Relaxed structures from a DFT study of these cases:
- bulk polar (Pca21) Hf0.5Zr0.5O2; ordered alloy, stress-free
- bulk fluorite-type CoSi2; stress-free
- a shorted capacitor of polar (Pca21) Hf0.5Zr0.5O2 (001) between CoSi2(110) electrodes; 8 cation planes thick, ordered alloy, fluorite-type CoSi2 strained to fit the film, abrupt single-domain model

They can include metastable forms, forms that only their symmetry keeps from distorting, and reference structures, such as a clean host or a free molecule. Many lattices were held, and may come from another functional. Learned potentials proposed many of the starting structures, and made any amorphous part.

A periodic stack of film and electrode (20 Co, 24 Hf, 96 O, 40 Si and 24 Zr atoms), relaxed in r2SCAN+rVV10 with its third lattice vector free:
204
Lattice="5.2453 0 0 0.0046 15.1053 0 0.586 5.7086 30.0498" pbc="T T T"
Hf 5.131 9.917 0
Zr 2.474 12.646 0.012
Hf 4.978 5.059 0.133
Zr 2.523 7.585 0.082
O 3.347 1.023 0.637
O 0.708 1.698 0.689
O 3.429 10.97 0.651
O 0.793 11.637 0.703
O 0.753 6.691 0.782
O 3.316 5.992 0.984
O 4.039 13.682 1.037
O 1.37 14.131 1.045
O 4.055 8.598 1.236
O 1.427 9.052 1.232
O 3.968 3.611 1.327
O 1.33 4.034 1.284
Hf 0.162 12.695 2.43
Zr 2.804 10.033 2.518
Zr 2.766 15.098 2.458
Hf 0.148 2.673 2.552
Hf 0.177 7.65 2.577
Zr 2.756 4.948 2.659
O 4.537 0.93 3.148
O 1.93 11.758 3.131
O 1.911 1.66 3.198
O 4.569 11.029 3.192
O 4.561 5.963 3.312
O 1.904 6.694 3.291
O 3.837 13.687 3.662
O 1.194 14.085 3.664
O 3.862 3.576 3.847
O 1.195 3.99 3.84
O 3.857 8.656 3.772
O 1.218 9.065 3.779
Zr 2.45 12.7 5.002
Hf 5.068 15.03 4.991
Zr 2.432 2.61 5.106
Hf 5.062 4.975 5.121
Zr 2.446 7.682 5.092
Hf 5.068 10.014 5.054
O 0.648 1.631 5.725
O 3.289 5.934 5.748
O 3.288 10.972 5.662
O 0.675 11.736 5.675
O 3.308 15.988 5.676
O 0.674 6.687 5.782
O 4.023 13.659 6.248
O 1.373 14.087 6.239
O 1.36 3.997 6.348
O 4.013 8.638 6.31
O 1.363 9.062 6.319
O 3.997 3.586 6.351
Hf 0.172 12.705 7.543
Hf 0.152 2.628 7.594
Zr 2.775 4.985 7.616
Hf 0.161 7.695 7.598
Zr 2.794 10.036 7.595
Zr 2.786 15.028 7.559
O 1.959 11.788 8.149
O 1.934 1.67 8.215
O 1.928 6.718 8.247
O 4.598 10.968 8.171
O 4.553 16.018 8.235
O 4.562 5.958 8.269
O 3.875 8.629 8.834
O 3.866 13.653 8.81
O 1.229 14.096 8.797
O 3.856 3.597 8.859
O 1.21 4.002 8.863
O 1.222 9.065 8.851
Zr 2.434 2.626 10.112
Hf 5.062 4.972 10.108
Zr 2.439 7.696 10.109
Hf 5.048 10.018 10.119
Zr 2.429 12.674 10.109
Hf 5.065 15.006 10.072
O 3.212 10.877 10.561
O 0.592 11.806 10.599
O 3.295 15.991 10.716
O 3.284 5.926 10.757
O 0.668 6.687 10.771
O 0.65 16.749 10.777
O 1.318 14.11 11.341
O 4.005 3.589 11.374
O 1.357 4.009 11.39
O 3.962 8.591 11.361
O 1.349 9.058 11.375
O 4.005 13.659 11.359
Hf 5.405 2.632 12.611
Zr 2.791 5.012 12.615
Hf 5.411 7.706 12.596
Zr 2.804 10.043 12.635
Hf 5.434 12.649 12.611
Zr 2.775 15.028 12.557
O 4.717 10.778 12.839
O 2.102 11.939 12.83
O 1.985 16.833 13.208
O 4.605 5.939 13.271
O 1.929 6.722 13.284
O 4.526 16.036 13.328
O 3.9 3.604 13.896
O 1.244 4.041 13.936
O 3.947 8.543 13.904
O 1.222 9.044 13.904
O 3.844 13.667 13.877
O 1.306 14.185 13.896
O 3.065 10.702 14.907
O 0.423 12.008 14.854
Hf 5.016 10.074 15.039
Zr 2.378 12.596 15.035
Hf 5.052 5.067 15.125
Zr 2.423 7.752 15.131
Hf 5.019 14.891 15.061
Zr 2.437 17.776 15.055
O 0.783 16.643 15.565
O 3.281 5.971 15.669
O 0.74 6.656 15.955
O 3.577 16.238 16.077
O 3.875 3.71 16.411
O 1.194 3.887 16.513
O 3.897 8.542 16.493
O 1.311 9.074 16.49
O 3.892 13.679 16.502
O 1.136 14.204 16.539
O 4.651 10.9 16.999
O 1.959 11.862 17.009
Hf 5.09 17.389 17.18
Zr 2.63 5.026 17.501
Zr 2.839 10.132 17.543
Hf 5.418 12.63 17.562
Hf 5.386 7.855 17.71
Zr 2.671 14.99 17.69
O 4.519 6.021 18.159
O 1.538 16.77 18.176
O 1.801 6.741 18.484
O 4.255 16.166 18.619
Co 2.996 7.883 19.772
Co 2.996 4.023 19.908
Si 4.276 5.861 19.874
Si 1.559 9.735 19.94
Si 4.332 9.661 19.948
Co 2.984 11.529 19.939
Si 1.776 17.216 19.856
Si 4.322 13.326 20.049
Si 1.652 13.449 19.99
Si 4.205 17.291 20.025
Si 1.818 5.886 20.057
Co 3.092 15.259 20.103
Co 5.611 5.934 21.651
Si 1.693 7.827 21.733
Si 4.265 7.828 21.711
Co 5.658 17.207 21.661
Co 5.6 9.688 21.838
Si 1.702 15.283 21.828
Si 1.694 19.092 21.793
Si 4.33 19.134 21.802
Si 1.703 11.548 21.851
Si 4.28 11.563 21.861
Co 5.629 13.418 21.905
Si 4.389 15.321 21.922
Si 1.663 5.889 23.601
Si 4.32 5.892 23.6
Co 2.984 7.772 23.599
Si 1.711 17.243 23.614
Si 4.313 17.223 23.599
Si 4.311 9.637 23.72
Si 1.664 9.667 23.714
Co 3.008 15.319 23.721
Co 3.009 19.13 23.673
Co 2.995 11.544 23.755
Si 1.683 13.438 23.772
Si 4.329 13.407 23.783
Si 1.653 7.691 25.438
Co 5.612 17.245 25.444
Co 5.612 5.832 25.525
Si 4.283 7.693 25.508
Co 5.624 9.621 25.647
Si 1.695 11.487 25.616
Si 4.31 11.537 25.606
Si 1.702 15.366 25.578
Si 4.301 15.368 25.581
Si 1.705 19.099 25.556
Si 4.28 19.117 25.57
Co 5.63 13.457 25.734
Co 2.883 7.596 27.32
Si 1.787 9.511 27.32
Si 4.195 9.453 27.28
Si 1.85 13.448 27.328
Si 1.648 17.251 27.274
Si 4.306 17.257 27.253
Si 1.612 5.75 27.502
Si 4.304 5.799 27.483
Co 3.007 11.558 27.518
Si 4.437 13.331 27.532
Co 2.972 15.491 27.529
Co 2.977 18.991 27.584
O 5.58 16.948 28.392
O 4.646 12.143 28.74
O 1.668 14.412 28.75
O 4.271 14.574 28.722
O 1.83 10.317 28.805
O 4.572 9.433 28.913
Hf 5.652 5.794 30.027
Zr 3.014 8.416 30.019
